Relaxed surfaces of NaBa3O (P63/mmc)

Miller indices refer to the conventional cell with roughly a = 8.4 Å, c = 7.0 Å. A slab's termination, or an adsorbate's site, needn't be the most stable one. Unless it was free, the lattice is the bulk crystal's, which may come from another functional.

A (10-10) slab with H added as an adsorbate (6 Ba, 1 H, 2 Na and 2 O atoms), relaxed in RPBE with the first 6 atoms held:
11
Lattice="6.8819 0 0 0 8.6079 0 0 0 20.7698" pbc="T T F"
Na 1.72 0 6.822
Ba 1.72 4.304 6.867
Ba 5.161 2.404 8.041
Ba 5.161 6.204 8.041
O 0 4.304 9.135
O 3.441 4.304 9.135
Ba 1.585 2.39 10.282
Ba 1.585 6.218 10.282
Na 5.069 0 11.424
Ba 4.776 4.304 11.37
H 2.217 4.304 11.885

A (10-10) slab with H added as an adsorbate (6 Ba, 1 H, 2 Na and 2 O atoms), relaxed in RPBE with the first 6 atoms held:
11
Lattice="6.8819 0 0 0 8.6079 0 0 0 20.7698" pbc="T T F"
Na 1.72 0 6.822
Ba 1.72 4.304 6.867
Ba 5.161 2.404 8.041
Ba 5.161 6.204 8.041
O 0 4.304 9.135
O 3.441 4.304 9.135
Ba 1.72 2.374 10.268
Ba 1.72 6.236 10.268
Ba 5.161 4.303 11.289
Na 5.161 0 11.413
H 1.72 4.306 11.931

A (10-10) slab (6 Ba, 2 Na and 2 O atoms), relaxed in RPBE with the first 6 atoms held:
10
Lattice="6.8819 0 0 0 8.6079 0 0 0 20.7698" pbc="T T F"
Na 1.72 0 6.822
Ba 1.72 4.304 6.867
Ba 5.161 2.404 8.041
Ba 5.161 6.204 8.041
O 0 4.304 9.135
O 3.441 4.304 9.135
Ba 1.71 2.399 10.236
Ba 1.71 6.209 10.236
Ba 5.144 4.304 11.385
Na 5.154 0 11.456
